Relaxed structures: P63/mmc Cd(0001) on R-3m YOF(0001)

7 cells of Cd(0001) on 4 of YOF(0001), with [1-540] along [1-210]; the film is strained by −4.0% and −4.0% in the plane and +7.5% along its normal. The learned potential PET-MAD placed the film on the substrate, for up to three pairs of terminations. DFT then relaxed up to 6 Å on each side of the interface, with the rest of the substrate held and the rest of the film rigid, and the same atoms of each slab alone.

The interface (Cd35F24O24Y24), relaxed in r2SCAN+rVV10:
107
Lattice="7.5721 0 0 -3.786 6.5576 0 0 0 46.08" pbc="T T F"
F 1.896 1.097 6.871
F 5.682 1.097 6.871
F 0.003 4.375 6.871
F 3.789 4.375 6.871
Y 0 2.186 7.934
Y 3.786 2.186 7.934
Y -1.893 5.464 7.934
Y 1.893 5.464 7.934
O 0.001 0 8.505
O 3.788 0 8.505
O -1.891 3.279 8.505
O 1.895 3.279 8.505
O 0 2.186 10.19
O 3.787 2.186 10.19
O -1.893 5.465 10.19
O 1.894 5.465 10.19
Y -0.001 0.001 10.752
Y 3.785 0.001 10.752
Y -1.894 3.279 10.752
Y 1.892 3.279 10.752
F 1.893 1.093 11.812
F 5.679 1.093 11.812
F 0 4.372 11.812
F 3.786 4.372 11.812
F 0 0 13.168
F 3.786 0 13.168
F -1.893 3.279 13.168
F 1.893 3.279 13.168
Y 1.893 1.093 14.214
Y 5.679 1.093 14.214
Y 0 4.372 14.214
Y 3.786 4.372 14.214
O 0 2.186 14.77
O 3.786 2.186 14.77
O -1.893 5.465 14.77
O 1.893 5.465 14.77
O 1.893 1.093 16.487
O 5.679 1.093 16.487
O 0 4.372 16.487
O 3.786 4.372 16.487
Y 0 2.186 17.043
Y 3.786 2.186 17.043
Y -1.893 5.465 17.043
Y 1.893 5.465 17.043
F 0 0 18.089
F 3.786 0 18.089
F -1.893 3.279 18.089
F 1.893 3.279 18.089
F -0.001 2.187 19.458
F 3.787 2.186 19.458
F -1.894 5.463 19.457
F 1.893 5.464 19.457
Y 3.787 0.001 20.503
Y -1.893 3.278 20.507
Y 1.891 3.278 20.503
Y -3.785 6.556 20.502
O 1.893 1.092 21.062
O 5.681 1.092 21.069
O 0 4.373 21.07
O 3.785 4.37 21.07
O 3.786 0.004 22.754
O 1.889 3.276 22.755
O 5.679 3.277 22.76
O -3.783 6.556 22.755
Y 1.892 1.092 23.315
Y 5.681 1.088 23.321
Y 0.001 4.375 23.321
Y 3.782 4.371 23.322
F 0 2.173 24.378
F 3.775 2.193 24.379
F -1.882 5.47 24.375
F 1.892 5.464 24.358
Cd 0.279 1.428 27.116
Cd 3.003 2.362 27.118
Cd -1.335 6.098 27.163
Cd 5.156 0.486 27.384
Cd -1.875 3.295 27.44
Cd 0.829 4.227 27.385
Cd 3.536 5.17 27.372
Cd 3.526 0.804 30.192
Cd 1.364 2.666 30.186
Cd 1.907 5.482 30.164
Cd -2.955 6.422 30.16
Cd 4.065 3.609 30.335
Cd 6.238 1.729 30.359
Cd -0.796 4.552 30.352
Cd 5.13 0.496 33.2
Cd 0.262 1.433 33.2
Cd 2.967 2.369 33.2
Cd -1.901 3.306 33.2
Cd 0.803 4.243 33.2
Cd 3.508 5.18 33.2
Cd -1.36 6.117 33.2
Cd 3.509 0.803 36.178
Cd 6.213 1.74 36.178
Cd 1.345 2.676 36.178
Cd 4.05 3.613 36.178
Cd -0.818 4.55 36.178
Cd 1.886 5.487 36.178
Cd -2.982 6.424 36.178
Cd 5.131 0.495 39.157
Cd 0.264 1.431 39.157
Cd 2.968 2.368 39.157
Cd -1.9 3.305 39.157
Cd 0.805 4.242 39.157
Cd 3.509 5.179 39.157
Cd -1.359 6.115 39.157

The strained slab of P63/mmc Cd(0001) alone (Cd35), relaxed in r2SCAN+rVV10:
35
Lattice="7.5721 0 0 -3.786 6.5576 0 0 0 25.6" pbc="T T F"
Cd 0.833 4.23 6.838
Cd 3.537 5.163 6.84
Cd 5.162 0.482 6.867
Cd 0.292 1.419 6.854
Cd 2.999 2.355 6.861
Cd -1.331 6.102 6.872
Cd -1.869 3.292 6.995
Cd 3.532 0.804 9.825
Cd 1.374 2.681 9.812
Cd 1.911 5.49 9.843
Cd -2.96 6.43 9.819
Cd 6.24 1.743 9.865
Cd 4.073 3.616 9.861
Cd -0.792 4.555 9.862
Cd 5.156 0.483 12.804
Cd 0.288 1.419 12.804
Cd 2.992 2.356 12.804
Cd -1.875 3.293 12.804
Cd 0.829 4.23 12.804
Cd 3.533 5.167 12.804
Cd -1.334 6.103 12.804
Cd 3.534 0.79 15.783
Cd 6.239 1.726 15.783
Cd 1.371 2.663 15.783
Cd 4.075 3.6 15.783
Cd -0.792 4.537 15.783
Cd 1.912 5.474 15.783
Cd -2.956 6.41 15.783
Cd 5.157 0.481 18.762
Cd 0.289 1.418 18.762
Cd 2.994 2.355 18.762
Cd -1.874 3.292 18.762
Cd 0.83 4.229 18.762
Cd 3.535 5.165 18.762
Cd -1.333 6.102 18.762
